Relaxed structures from a DFT study of the reaction O-HfCl3* + N2H4 → O-HfCl2(NHNH2)* + HCl (co-reactant's ligand exchange; following O-H* + HfCl4 → O-HfCl3* + HCl; the grafted Hf is bonded to one O and one OH of the surface) on α-cristobalite SiO2(101) with 4.9 single silanols per nm²

They can include metastable forms and reference structures, such as a clean host or a free molecule. Learned potentials proposed many of the starting structures, and made any amorphous part.

A slab (Cl3H19HfN2O64Si32), relaxed in r2SCAN+rVV10 with the first 40 atoms held:
121
Lattice="12.8567 0 0 -2.0524 12.6918 0 0 0 27.5" pbc="T T F"
H 7.08 2.814 6
H 3.353 5.987 6
H -0.375 9.16 6
H 8.755 12.333 6
H 1.73 0.184 6.474
H 10.859 3.357 6.474
H 7.132 6.53 6.474
H 3.405 9.703 6.474
O 5.86 1.102 7.332
O 2.133 4.275 7.332
O 11.262 7.448 7.332
O 7.535 10.621 7.332
Si 6.589 2.542 7.355
Si 2.862 5.715 7.355
Si -0.866 8.888 7.355
Si 8.264 12.061 7.355
Si 2.254 0.295 7.843
O 9.267 0.518 7.773
Si 11.383 3.467 7.843
O 5.539 3.691 7.773
Si 7.656 6.64 7.843
O 1.812 6.864 7.773
Si 3.929 9.813 7.843
O 10.941 10.037 7.773
O 0 2.816 7.898
O 9.129 5.989 7.898
O 5.402 9.162 7.898
O 1.675 12.335 7.898
Si 5.232 0.017 8.345
O 2.383 1.84 8.29
Si 1.505 3.19 8.345
O 11.512 5.013 8.29
Si 10.634 6.363 8.345
O 7.785 8.186 8.29
Si 6.907 9.536 8.345
O 4.058 11.358 8.29
O 7.806 2.577 8.414
O 4.078 5.75 8.414
O 0.351 8.923 8.414
O 9.481 12.096 8.414
Si 1.65 8.065 8.845
Si 9.106 1.719 8.855
O 10.407 2.676 8.863
Si 5.378 4.89 8.852
O 6.678 5.85 8.863
O 2.952 9.021 8.865
Si 10.785 11.237 8.858
O -0.776 12.199 8.861
O 5.214 0.67 9.821
O 1.507 3.859 9.807
O 10.647 7.011 9.822
O 6.92 10.185 9.822
O 5.193 4.3 10.344
O 1.455 7.463 10.331
O 8.929 1.15 10.361
O 10.643 10.656 10.361
O 0.058 2.22 11.25
Si 0.834 3.641 11.25
Si 4.544 0.477 11.276
O 9.179 5.385 11.259
Si 9.971 6.798 11.266
O 5.451 8.566 11.269
Si 6.25 9.973 11.268
O 1.7 11.757 11.293
O 3.558 1.701 11.628
O -0.184 4.855 11.573
O 8.965 8.02 11.587
O 5.235 11.193 11.581
Si 9.412 1.384 11.892
Si 5.668 4.538 11.875
Si 1.93 7.703 11.855
Si -1.762 10.898 11.905
O 7.135 3.928 12.139
O 3.4 7.091 12.124
O 10.878 0.78 12.163
O 5.803 6.118 12.185
O 2.057 9.274 12.195
O -0.298 10.301 12.234
O -1.658 12.474 12.228
O 9.515 2.952 12.251
O 5.743 0.488 12.366
Si 12.43 1.161 12.388
O 2.006 3.705 12.353
Si 8.676 4.325 12.387
O 11.132 6.83 12.394
Si 4.949 7.468 12.353
O 7.412 10.006 12.39
Si 1.267 10.673 12.423
Si -0.404 5.96 12.739
Si 8.737 9.139 12.742
Si 5.009 12.336 12.7
O 8.354 0.593 12.844
Si 3.308 2.839 12.769
O 4.606 3.806 12.845
O 0.873 6.959 12.832
O 10.011 10.13 12.833
O -0.177 1.823 13.85
O 8.897 4.993 13.854
O 5.132 8.078 13.855
O 1.711 11.233 13.865
O 4.66 11.581 14.138
H 0.733 1.796 14.184
O 2.872 2.2 14.184
H 9.79 4.929 14.217
O -0.749 5.243 14.156
H 6.032 8.177 14.195
O 8.364 8.422 14.153
H -0.288 4.43 14.384
H 8.779 7.579 14.364
H 1.915 8.682 14.721
H 3.536 8.659 14.736
H 3.535 1.783 14.765
H 5.377 11.373 14.759
N 2.72 8.972 15.272
Hf 2.752 11.289 15.538
Cl 5.075 0.966 15.912
N 2.7 8.1 16.449
H 3.566 8.319 16.937
Cl 4.698 10.651 16.883
H 1.975 8.492 17.047
Cl 1.006 10.975 17.073

A slab (Cl3H19HfN2O64Si32), relaxed in r2SCAN+rVV10 with the first 40 atoms held:
121
Lattice="12.8567 0 0 -2.0524 12.6918 0 0 0 27.5" pbc="T T F"
H 7.08 2.814 6
H 3.353 5.987 6
H -0.375 9.16 6
H 8.755 12.333 6
H 1.73 0.184 6.474
H 10.859 3.357 6.474
H 7.132 6.53 6.474
H 3.405 9.703 6.474
O 5.86 1.102 7.332
O 2.133 4.275 7.332
O 11.262 7.448 7.332
O 7.535 10.621 7.332
Si 6.589 2.542 7.355
Si 2.862 5.715 7.355
Si -0.866 8.888 7.355
Si 8.264 12.061 7.355
Si 2.254 0.295 7.843
O 9.267 0.518 7.773
Si 11.383 3.467 7.843
O 5.539 3.691 7.773
Si 7.656 6.64 7.843
O 1.812 6.864 7.773
Si 3.929 9.813 7.843
O 10.941 10.037 7.773
O 0 2.816 7.898
O 9.129 5.989 7.898
O 5.402 9.162 7.898
O 1.675 12.335 7.898
Si 5.232 0.017 8.345
O 2.383 1.84 8.29
Si 1.505 3.19 8.345
O 11.512 5.013 8.29
Si 10.634 6.363 8.345
O 7.785 8.186 8.29
Si 6.907 9.536 8.345
O 4.058 11.358 8.29
O 7.806 2.577 8.414
O 4.078 5.75 8.414
O 0.351 8.923 8.414
O 9.481 12.096 8.414
Si 5.376 4.891 8.85
Si 9.107 1.722 8.851
O 10.407 2.677 8.864
O 6.677 5.849 8.862
Si 1.652 8.059 8.852
O 2.949 9.024 8.86
Si 10.787 11.237 8.863
O -0.777 12.201 8.86
O 5.199 0.67 9.824
O 1.505 3.874 9.797
O 10.641 7.014 9.82
O 6.904 10.187 9.823
O 5.188 4.295 10.341
O 1.489 7.42 10.323
O 8.927 1.165 10.361
O 10.662 10.675 10.379
O 0.049 2.225 11.219
Si 0.796 3.663 11.22
O 9.087 5.434 11.232
Si 9.922 6.822 11.246
Si 4.512 0.527 11.277
O 5.38 8.632 11.295
Si 6.218 10.015 11.267
O 1.623 11.841 11.341
O -0.262 4.849 11.516
O 8.943 8.073 11.541
O 3.557 1.786 11.604
O 5.232 11.263 11.568
Si 9.393 1.441 11.89
Si 5.631 4.582 11.872
Si 1.897 7.73 11.866
Si 11.078 10.927 11.935
O 2.009 9.325 12.027
O 5.77 6.169 12.129
O 10.853 0.844 12.193
O 9.484 3.015 12.221
O 7.086 3.962 12.185
O 3.362 7.136 12.216
O 1.952 3.76 12.34
O -0.324 10.352 12.331
O -1.702 12.505 12.26
O 5.711 0.53 12.371
Si 12.412 1.206 12.388
Si 8.629 4.376 12.378
O 11.057 6.812 12.401
Si 4.916 7.512 12.373
O 7.38 10.036 12.392
Si 1.259 10.69 12.434
Si 3.265 2.907 12.747
Si -0.46 5.948 12.693
Si 8.706 9.162 12.72
Si 4.995 12.399 12.689
O 8.325 0.672 12.847
O 0.794 6.961 12.769
O 9.976 10.154 12.841
O 4.547 3.892 12.853
O -0.178 1.919 13.828
O 8.88 5.052 13.838
O 5.207 8.07 13.882
O 1.788 11.184 13.877
H 0.739 1.898 14.147
O -0.743 5.196 14.11
H 6.139 8.167 14.134
O 8.328 8.397 14.108
O 4.69 11.645 14.14
O 2.813 2.249 14.152
H -0.413 4.295 14.214
H 9.782 4.994 14.181
H 8.723 7.533 14.275
H 3.475 1.828 14.733
H 5.413 11.544 14.781
N 1.997 8.328 14.933
H 3.921 8.818 15.03
H 2.063 7.356 15.219
H 1.126 8.696 15.303
N 3.066 9.083 15.53
Hf 2.818 11.394 15.535
Cl 5.03 1.083 15.862
H 3.217 8.842 16.51
Cl 1.066 10.972 17.045
Cl 4.781 10.986 16.964

A slab (Cl3H19HfN2O64Si32), relaxed in r2SCAN+rVV10 with the first 40 atoms held:
121
Lattice="12.8567 0 0 -2.0524 12.6918 0 0 0 27.5" pbc="T T F"
H 7.08 2.814 6
H 3.353 5.987 6
H -0.375 9.16 6
H 8.755 12.333 6
H 1.73 0.184 6.474
H 10.859 3.357 6.474
H 7.132 6.53 6.474
H 3.405 9.703 6.474
O 5.86 1.102 7.332
O 2.133 4.275 7.332
O 11.262 7.448 7.332
O 7.535 10.621 7.332
Si 6.589 2.542 7.355
Si 2.862 5.715 7.355
Si -0.866 8.888 7.355
Si 8.264 12.061 7.355
Si 2.254 0.295 7.843
O 9.267 0.518 7.773
Si 11.383 3.467 7.843
O 5.539 3.691 7.773
Si 7.656 6.64 7.843
O 1.812 6.864 7.773
Si 3.929 9.813 7.843
O 10.941 10.037 7.773
O 0 2.816 7.898
O 9.129 5.989 7.898
O 5.402 9.162 7.898
O 1.675 12.335 7.898
Si 5.232 0.017 8.345
O 2.383 1.84 8.29
Si 1.505 3.19 8.345
O 11.512 5.013 8.29
Si 10.634 6.363 8.345
O 7.785 8.186 8.29
Si 6.907 9.536 8.345
O 4.058 11.358 8.29
O 7.806 2.577 8.414
O 4.078 5.75 8.414
O 0.351 8.923 8.414
O 9.481 12.096 8.414
Si 1.651 8.065 8.846
Si 9.106 1.72 8.855
O 10.407 2.676 8.863
Si 5.377 4.89 8.851
O 6.677 5.85 8.864
O 2.953 9.021 8.865
Si 10.784 11.237 8.859
O -0.775 12.199 8.861
O 5.211 0.67 9.822
O 1.509 3.864 9.803
O 10.647 7.011 9.822
O 6.915 10.184 9.823
O 5.191 4.288 10.338
O 1.463 7.466 10.335
O 8.929 1.152 10.362
O 10.642 10.662 10.365
O 0.057 2.223 11.242
Si 0.83 3.647 11.242
Si 4.543 0.481 11.277
O 9.167 5.394 11.259
Si 9.968 6.803 11.266
O 5.44 8.578 11.28
Si 6.246 9.982 11.27
O 1.7 11.761 11.299
O 3.556 1.706 11.629
O -0.191 4.859 11.56
O 8.967 8.031 11.582
O 5.236 11.206 11.584
Si 9.411 1.392 11.893
Si 5.665 4.535 11.868
Si 1.926 7.707 11.863
Si -1.764 10.906 11.909
O 7.131 3.927 12.143
O 3.396 7.098 12.149
O 10.877 0.79 12.166
O 9.514 2.962 12.246
O 5.8 6.119 12.158
O 2.049 9.278 12.204
O -0.301 10.31 12.24
O -1.662 12.482 12.234
O 2.002 3.716 12.344
O 5.743 0.496 12.367
Si 12.429 1.172 12.387
Si 8.671 4.331 12.387
O 11.127 6.829 12.396
Si 4.95 7.467 12.353
O 7.41 10.011 12.391
Si 1.264 10.681 12.432
Si -0.41 5.956 12.735
Si 8.736 9.146 12.739
Si 5.01 12.345 12.707
O 8.353 0.605 12.848
Si 3.301 2.848 12.764
O 4.599 3.815 12.844
O 0.867 6.954 12.832
O 10.007 10.138 12.836
O -0.175 1.848 13.843
O 8.89 4.999 13.854
O 5.158 8.043 13.867
O 1.707 11.244 13.872
O -0.752 5.221 14.144
O 8.356 8.422 14.147
O 4.664 11.589 14.142
H 0.735 1.817 14.178
O 2.853 2.217 14.18
H 9.784 4.939 14.216
H 6.065 8.174 14.177
H -0.329 4.378 14.338
H 8.786 7.59 14.368
H 3.572 8.847 14.596
H 1.934 8.779 14.745
H 3.517 1.799 14.761
H 5.372 11.425 14.785
N 2.789 9.027 15.234
Hf 2.728 11.34 15.561
Cl 5.083 1.023 15.866
H 3.465 7.35 16.094
N 2.878 8.133 16.365
Cl 4.665 10.771 16.941
H 3.382 8.636 17.089
Cl 1.004 11.023 17.085

A slab (Cl3H19HfN2O64Si32), relaxed in r2SCAN+rVV10 with the first 40 atoms held:
121
Lattice="12.8567 0 0 -2.0524 12.6918 0 0 0 27.5" pbc="T T F"
H 7.08 2.814 6
H 3.353 5.987 6
H -0.375 9.16 6
H 8.755 12.333 6
H 1.73 0.184 6.474
H 10.859 3.357 6.474
H 7.132 6.53 6.474
H 3.405 9.703 6.474
O 5.86 1.102 7.332
O 2.133 4.275 7.332
O 11.262 7.448 7.332
O 7.535 10.621 7.332
Si 6.589 2.542 7.355
Si 2.862 5.715 7.355
Si -0.866 8.888 7.355
Si 8.264 12.061 7.355
Si 2.254 0.294 7.843
O 9.266 0.518 7.774
Si 11.383 3.467 7.843
O 5.539 3.691 7.774
Si 7.656 6.64 7.843
O 1.812 6.864 7.774
Si 3.929 9.813 7.843
O 10.942 10.037 7.774
O 0 2.816 7.898
O 9.129 5.989 7.898
O 5.402 9.162 7.898
O 1.675 12.335 7.898
Si 5.232 0.017 8.345
O 2.383 1.84 8.29
Si 1.505 3.19 8.345
O 11.512 5.013 8.29
Si 10.634 6.363 8.345
O 7.785 8.186 8.29
Si 6.907 9.536 8.345
O 4.058 11.358 8.29
O 7.806 2.577 8.414
O 4.078 5.75 8.414
O 0.351 8.923 8.414
O 9.48 12.096 8.414
Si 5.376 4.889 8.849
Si 9.106 1.719 8.854
O 10.407 2.675 8.865
O 6.678 5.846 8.864
Si 1.65 8.064 8.851
O 2.952 9.021 8.864
Si 10.784 11.238 8.855
O -0.776 12.199 8.861
O 5.216 0.669 9.823
O 1.522 3.858 9.807
O 10.62 7.008 9.827
O 6.949 10.176 9.823
O 5.181 4.279 10.331
O 1.452 7.483 10.343
O 8.929 1.146 10.359
O 10.641 10.662 10.36
O 0.048 2.226 11.232
Si 0.838 3.64 11.244
O 5.473 8.546 11.25
Si 4.556 0.461 11.278
O 9.193 5.384 11.306
Si 9.977 6.803 11.292
Si 6.279 9.945 11.267
O 1.711 11.742 11.292
O -0.174 4.853 11.566
O 8.973 8.021 11.646
O 5.262 11.173 11.554
O 3.573 1.681 11.655
Si 9.417 1.374 11.889
Si 5.675 4.526 11.854
Si 1.943 7.702 11.871
Si -1.754 10.917 11.896
O 7.133 3.888 12.103
O 5.824 6.102 12.146
O 3.414 7.077 12.093
O 10.885 0.768 12.156
O 2.07 9.275 12.217
O -0.299 10.298 12.222
O -1.628 12.495 12.212
O 9.517 2.938 12.255
Si 4.966 7.451 12.336
O 5.758 0.451 12.366
Si 12.434 1.166 12.37
O 2.001 3.673 12.36
Si 8.663 4.304 12.398
O 11.163 6.835 12.391
O 7.423 9.984 12.405
Si 1.261 10.659 12.415
Si -0.386 5.954 12.74
Si 5.033 12.301 12.68
O 8.368 0.57 12.843
Si 3.321 2.838 12.772
O 4.61 3.812 12.84
O 0.898 6.936 12.837
Si 8.773 9.163 12.788
O 10.017 10.189 12.842
O -0.18 1.831 13.837
O 5.281 8.022 13.821
O 8.795 4.925 13.891
O 1.661 11.278 13.865
O -0.727 5.214 14.147
O 4.697 11.517 14.104
H 0.729 1.803 14.171
O 2.912 2.218 14.211
H 9.689 5.092 14.216
H -0.356 4.338 14.296
O 8.625 8.527 14.271
H 7.991 7.808 14.359
H 4.512 8.264 14.368
H 5.461 11.127 14.673
H 3.616 1.864 14.779
Hf 2.848 11.422 15.385
Cl 5.426 1.103 15.665
Cl 3.096 8.999 15.666
H 5.639 9.564 16
N 5.912 10.54 16.082
H 6.798 10.597 16.575
N 4.852 11.224 16.787
H 5.153 12.183 16.94
Cl 1.427 11.511 17.261
H 4.663 10.798 17.693

A slab (Cl2H18HfN2O64Si32), relaxed in r2SCAN+rVV10 with the first 40 atoms held:
119
Lattice="12.8567 0 0 -2.0524 12.6918 0 0 0 27.5" pbc="T T F"
H 7.08 2.814 6
H 3.353 5.987 6
H -0.375 9.16 6
H 8.755 12.333 6
H 1.73 0.184 6.474
H 10.859 3.357 6.474
H 7.132 6.53 6.474
H 3.405 9.703 6.474
O 5.86 1.102 7.332
O 2.133 4.275 7.332
O 11.262 7.448 7.332
O 7.535 10.621 7.332
Si 6.589 2.542 7.355
Si 2.862 5.715 7.355
Si -0.866 8.888 7.355
Si 8.264 12.061 7.355
Si 2.254 0.295 7.843
O 9.267 0.518 7.773
Si 11.383 3.467 7.843
O 5.539 3.691 7.773
Si 7.656 6.64 7.843
O 1.812 6.864 7.773
Si 3.929 9.813 7.843
O 10.941 10.037 7.773
O 0 2.816 7.898
O 9.129 5.989 7.898
O 5.402 9.162 7.898
O 1.675 12.335 7.898
Si 5.232 0.017 8.345
O 2.383 1.84 8.29
Si 1.505 3.19 8.345
O 11.512 5.013 8.29
Si 10.634 6.363 8.345
O 7.785 8.186 8.29
Si 6.907 9.536 8.345
O 4.058 11.358 8.29
O 7.806 2.577 8.414
O 4.078 5.75 8.414
O 0.351 8.923 8.414
O 9.481 12.096 8.414
Si 1.645 8.063 8.846
Si 9.106 1.719 8.854
O 10.407 2.674 8.865
Si 5.377 4.894 8.857
O 6.682 5.846 8.864
O 2.953 9.016 8.866
Si 10.783 11.238 8.852
O -0.775 12.197 8.862
O 5.226 0.673 9.822
O 1.532 3.837 9.818
O 10.645 7 9.826
O 6.956 10.161 9.832
O 1.409 7.458 10.323
O 10.616 10.661 10.349
O 8.919 1.143 10.358
O 5.188 4.353 10.37
O 0.081 2.163 11.227
O 5.534 8.456 11.226
O 1.771 11.671 11.24
Si 4.58 0.407 11.274
Si 0.863 3.581 11.258
O 9.233 5.326 11.269
Si 10.002 6.755 11.282
Si 6.321 9.869 11.28
O -0.162 4.78 11.595
O 8.981 7.952 11.637
O 5.278 11.066 11.618
O 3.579 1.597 11.692
Si 1.925 7.651 11.841
Si 9.418 1.342 11.887
Si 5.665 4.537 11.909
Si -1.747 10.874 11.88
O 3.399 7.009 12.001
O 10.89 0.739 12.125
O 7.14 3.922 12.13
O -0.281 10.248 12.126
O 2.079 9.213 12.205
O -1.624 12.443 12.243
O 5.8 0.404 12.35
O 9.499 2.899 12.292
Si 4.909 7.46 12.343
Si 12.441 1.118 12.369
O 2.026 3.604 12.376
Si 8.685 4.291 12.395
O 5.763 6.089 12.359
O 11.178 6.779 12.388
O 7.457 9.9 12.423
Si 1.274 10.605 12.367
Si 5.055 12.231 12.698
O 8.375 0.525 12.84
Si 3.335 2.76 12.806
Si -0.377 5.897 12.752
O 0.91 6.876 12.833
Si 8.814 9.081 12.797
O 10.046 10.121 12.826
O 4.638 3.724 12.855
O 5.046 8.305 13.726
O -0.201 1.802 13.831
O 1.634 11.224 13.808
O 8.855 4.954 13.87
H 0.677 1.704 14.227
H 9.759 5.052 14.197
O -0.729 5.175 14.165
O 4.71 11.496 14.157
O 2.971 2.161 14.259
H -0.356 4.301 14.328
H 8.323 7.546 14.345
O 8.718 8.419 14.264
H 5.071 10.599 14.265
H 4.5 8.135 14.501
H 5.853 1.585 14.639
H 3.69 1.785 14.816
N 5.288 0.973 15.218
Hf 2.67 11.678 15.392
H 6.982 0.574 16.333
Cl 3.639 9.658 16.288
N 5.973 0.585 16.429
Cl 0.921 11.997 16.929
H 5.694 1.14 17.23

A slab (Cl2H18HfN2O64Si32), relaxed in r2SCAN+rVV10 with the first 40 atoms held:
119
Lattice="12.8567 0 0 -2.0524 12.6918 0 0 0 27.5" pbc="T T F"
H 7.08 2.814 6
H 3.353 5.987 6
H -0.375 9.16 6
H 8.755 12.333 6
H 1.73 0.184 6.474
H 10.859 3.357 6.474
H 7.132 6.53 6.474
H 3.405 9.703 6.474
O 5.86 1.102 7.332
O 2.133 4.275 7.332
O 11.262 7.448 7.332
O 7.535 10.621 7.332
Si 6.589 2.542 7.355
Si 2.862 5.715 7.355
Si -0.866 8.888 7.355
Si 8.264 12.061 7.355
Si 2.254 0.295 7.843
O 9.267 0.518 7.773
Si 11.383 3.467 7.843
O 5.539 3.691 7.773
Si 7.656 6.64 7.843
O 1.812 6.864 7.773
Si 3.929 9.813 7.843
O 10.941 10.037 7.773
O 0 2.816 7.898
O 9.129 5.989 7.898
O 5.402 9.162 7.898
O 1.675 12.335 7.898
Si 5.232 0.017 8.345
O 2.383 1.84 8.29
Si 1.505 3.19 8.345
O 11.512 5.013 8.29
Si 10.634 6.363 8.345
O 7.785 8.186 8.29
Si 6.907 9.536 8.345
O 4.058 11.358 8.29
O 7.806 2.577 8.414
O 4.078 5.75 8.414
O 0.351 8.923 8.414
O 9.481 12.096 8.414
Si 1.645 8.063 8.845
Si 9.105 1.718 8.858
O 10.408 2.673 8.864
Si 5.377 4.895 8.856
O 6.682 5.846 8.864
O 2.952 9.016 8.867
Si 10.783 11.238 8.851
O -0.775 12.197 8.862
O 5.23 0.662 9.827
O 1.529 3.837 9.818
O 10.649 6.999 9.826
O 6.958 10.165 9.829
O 1.405 7.455 10.32
O 10.614 10.659 10.348
O 8.922 1.151 10.366
O 5.18 4.356 10.368
O 0.07 2.159 11.218
O 5.508 8.477 11.21
O 1.743 11.683 11.24
Si 4.575 0.409 11.279
Si 0.852 3.577 11.251
O 9.234 5.316 11.259
Si 9.998 6.746 11.278
Si 6.307 9.885 11.273
O -0.173 4.777 11.588
O 8.975 7.944 11.628
O 5.274 11.087 11.603
O 3.579 1.613 11.671
Si 1.919 7.652 11.837
Si 9.397 1.341 11.907
Si 5.656 4.548 11.906
Si 11.096 10.873 11.88
O 3.392 7.013 12.003
O 7.129 3.935 12.12
O -0.297 10.249 12.144
O 10.877 0.749 12.151
O 2.066 9.216 12.198
O -1.644 12.441 12.248
O 9.48 2.899 12.315
O 5.762 6.104 12.345
Si 4.905 7.471 12.328
O 5.77 0.395 12.376
Si 12.429 1.123 12.369
O 2.008 3.599 12.375
Si 8.672 4.296 12.395
O 11.17 6.775 12.391
O 7.444 9.893 12.419
Si 1.264 10.611 12.365
Si -0.382 5.892 12.746
Si 5.03 12.228 12.715
O 8.359 0.51 12.845
Si 3.333 2.77 12.788
O 4.612 3.756 12.849
O 0.901 6.879 12.829
Si 8.798 9.072 12.787
O 10.032 10.116 12.825
O 5.048 8.328 13.705
O -0.182 1.814 13.826
O 1.625 11.22 13.807
O 8.845 4.997 13.854
O 4.665 11.421 14.127
H 0.727 1.78 14.16
O 2.946 2.154 14.234
H 9.744 5.036 14.206
O -0.714 5.167 14.164
H 5.087 10.548 14.213
H -0.384 4.271 14.291
H 8.401 7.484 14.303
O 8.702 8.396 14.251
H 4.64 8.066 14.537
H 3.653 1.79 14.794
Hf 2.67 11.38 15.448
Cl 5.428 0.975 15.775
H -0.012 10.326 15.949
Cl 3.92 9.554 16.414
N 0.881 10.387 16.427
N 1.261 11.696 16.824
H 0.981 9.679 17.146
H 0.655 12.165 17.481

A slab (Cl2H18HfN2O64Si32), relaxed in r2SCAN+rVV10 with the first 40 atoms held:
119
Lattice="12.8567 0 0 -2.0524 12.6918 0 0 0 27.5" pbc="T T F"
H 7.08 2.814 6
H 3.353 5.987 6
H -0.375 9.16 6
H 8.755 12.333 6
H 1.73 0.184 6.474
H 10.859 3.357 6.474
H 7.132 6.53 6.474
H 3.405 9.703 6.474
O 5.86 1.102 7.332
O 2.133 4.275 7.332
O 11.262 7.448 7.332
O 7.535 10.621 7.332
Si 6.589 2.542 7.355
Si 2.862 5.715 7.355
Si -0.866 8.888 7.355
Si 8.264 12.061 7.355
Si 2.254 0.295 7.843
O 9.267 0.518 7.773
Si 11.383 3.467 7.843
O 5.539 3.691 7.773
Si 7.656 6.64 7.843
O 1.812 6.864 7.773
Si 3.929 9.813 7.843
O 10.941 10.037 7.773
O 0 2.816 7.898
O 9.129 5.989 7.898
O 5.402 9.162 7.898
O 1.675 12.335 7.898
Si 5.232 0.017 8.345
O 2.383 1.84 8.29
Si 1.505 3.19 8.345
O 11.512 5.013 8.29
Si 10.634 6.363 8.345
O 7.785 8.186 8.29
Si 6.907 9.536 8.345
O 4.058 11.358 8.29
O 7.806 2.577 8.414
O 4.078 5.75 8.414
O 0.351 8.923 8.414
O 9.481 12.096 8.414
Si 1.647 8.063 8.846
Si 9.106 1.719 8.853
O 10.407 2.675 8.865
Si 5.377 4.894 8.856
O 6.681 5.846 8.864
O 2.953 9.017 8.866
Si 10.783 11.238 8.852
O -0.775 12.197 8.861
O 5.228 0.678 9.819
O 1.53 3.84 9.816
O 10.637 6.997 9.829
O 6.953 10.165 9.829
O 1.421 7.46 10.325
O 10.618 10.657 10.348
O 8.925 1.135 10.354
O 5.185 4.345 10.366
O 0.081 2.174 11.231
O 5.541 8.459 11.232
O 1.779 11.678 11.239
Si 4.584 0.416 11.273
Si 0.863 3.591 11.258
O 9.228 5.341 11.297
Si 10.002 6.766 11.292
Si 6.32 9.877 11.279
O -0.157 4.792 11.597
O 8.989 7.971 11.648
O 5.273 11.07 11.619
O 3.581 1.602 11.691
Si 1.936 7.657 11.844
Si 9.428 1.342 11.882
Si 5.671 4.528 11.902
Si -1.736 10.878 11.874
O 3.409 7.016 12.017
O 10.899 0.737 12.125
O 7.141 3.901 12.115
O -0.271 10.249 12.118
O 2.093 9.22 12.202
O -1.611 12.448 12.227
O 5.805 0.416 12.347
O 9.511 2.901 12.272
O 5.778 6.082 12.34
Si 4.925 7.453 12.344
Si 12.45 1.119 12.368
O 2.029 3.613 12.373
Si 8.682 4.283 12.401
O 11.186 6.792 12.391
O 7.459 9.919 12.418
Si 1.283 10.61 12.363
Si 5.059 12.242 12.695
O 8.383 0.528 12.836
Si 3.335 2.767 12.805
Si -0.371 5.909 12.755
O 0.918 6.888 12.835
Si 8.817 9.107 12.801
O 10.061 10.131 12.83
O 4.64 3.726 12.856
O 5.094 8.272 13.742
O -0.187 1.789 13.835
O 1.637 11.228 13.805
O 8.819 4.906 13.892
H 0.695 1.7 14.223
H 9.711 5.077 14.22
O -0.716 5.192 14.171
O 4.713 11.518 14.159
O 2.966 2.166 14.256
H -0.34 4.322 14.34
O 8.718 8.471 14.281
H 5.091 10.632 14.288
H 8.075 7.774 14.433
H 4.508 8.144 14.496
H 5.84 1.589 14.632
H 3.685 1.793 14.816
N 5.276 0.982 15.216
Hf 2.668 11.684 15.391
H 6.977 0.59 16.322
Cl 3.656 9.662 16.27
N 5.968 0.596 16.424
Cl 0.92 11.994 16.929
H 5.692 1.153 17.225

A slab (Cl2H18HfN2O64Si32), relaxed in r2SCAN+rVV10 with the first 40 atoms held:
119
Lattice="12.8567 0 0 -2.0524 12.6918 0 0 0 27.5" pbc="T T F"
H 7.08 2.814 6
H 3.353 5.987 6
H -0.375 9.16 6
H 8.755 12.333 6
H 1.73 0.184 6.474
H 10.859 3.357 6.474
H 7.132 6.53 6.474
H 3.405 9.703 6.474
O 5.86 1.102 7.332
O 2.133 4.275 7.332
O 11.262 7.448 7.332
O 7.535 10.621 7.332
Si 6.589 2.542 7.355
Si 2.862 5.715 7.355
Si -0.866 8.888 7.355
Si 8.264 12.061 7.355
Si 2.254 0.294 7.843
O 9.266 0.518 7.774
Si 11.383 3.467 7.843
O 5.539 3.691 7.774
Si 7.656 6.64 7.843
O 1.812 6.864 7.774
Si 3.929 9.813 7.843
O 10.942 10.037 7.774
O 0 2.816 7.898
O 9.129 5.989 7.898
O 5.402 9.162 7.898
O 1.675 12.335 7.898
Si 5.232 0.017 8.345
O 2.383 1.84 8.29
Si 1.505 3.19 8.345
O 11.512 5.013 8.29
Si 10.634 6.363 8.345
O 7.785 8.186 8.29
Si 6.907 9.536 8.345
O 4.058 11.358 8.29
O 7.806 2.577 8.414
O 4.078 5.75 8.414
O 0.351 8.923 8.414
O 9.48 12.096 8.414
Si 1.646 8.063 8.846
Si 9.106 1.718 8.854
O 10.407 2.674 8.865
Si 5.377 4.894 8.857
O 6.682 5.846 8.864
O 2.953 9.016 8.866
Si 10.783 11.238 8.852
O -0.775 12.197 8.862
O 5.228 0.675 9.821
O 1.531 3.837 9.818
O 10.641 7 9.827
O 6.957 10.164 9.83
O 1.415 7.461 10.325
O 10.618 10.658 10.348
O 8.92 1.139 10.356
O 5.185 4.351 10.369
O 0.081 2.17 11.232
O 5.541 8.457 11.227
O 1.775 11.676 11.24
Si 4.584 0.411 11.274
Si 0.865 3.586 11.26
O 9.235 5.332 11.285
Si 10.004 6.761 11.288
Si 6.323 9.873 11.278
O -0.155 4.788 11.599
O 8.985 7.96 11.644
O 5.278 11.067 11.616
O 3.582 1.6 11.692
Si 1.933 7.656 11.842
Si 9.423 1.34 11.884
Si 5.67 4.534 11.905
Si -1.74 10.876 11.876
O 3.406 7.013 12.005
O 10.894 0.734 12.121
O 7.142 3.913 12.119
O -0.275 10.248 12.122
O 2.089 9.219 12.204
O -1.616 12.446 12.232
O 5.804 0.408 12.348
O 9.505 2.898 12.284
Si 4.919 7.458 12.342
Si 12.444 1.117 12.368
O 2.03 3.607 12.376
Si 8.685 4.286 12.398
O 5.772 6.086 12.351
O 11.186 6.789 12.388
O 7.459 9.909 12.42
Si 1.279 10.609 12.366
Si 5.058 12.234 12.695
O 8.38 0.524 12.838
Si 3.338 2.763 12.807
Si -0.371 5.907 12.754
O 0.918 6.885 12.835
Si 8.817 9.094 12.8
O 10.055 10.127 12.828
O 4.641 3.726 12.856
O 5.07 8.293 13.731
O -0.199 1.789 13.835
O 1.636 11.227 13.808
O 8.835 4.928 13.882
H 0.679 1.694 14.228
H 9.734 5.063 14.211
O -0.725 5.194 14.171
O 4.714 11.5 14.155
O 2.975 2.163 14.26
O 8.724 8.448 14.274
H 5.081 10.607 14.269
H -0.332 4.334 14.355
H 8.198 7.653 14.39
H 4.505 8.141 14.497
H 5.853 1.584 14.632
H 3.694 1.789 14.817
N 5.293 0.974 15.215
Hf 2.675 11.679 15.391
H 6.998 0.566 16.31
Cl 3.647 9.655 16.277
N 5.989 0.582 16.419
Cl 0.934 11.996 16.937
H 5.723 1.139 17.223
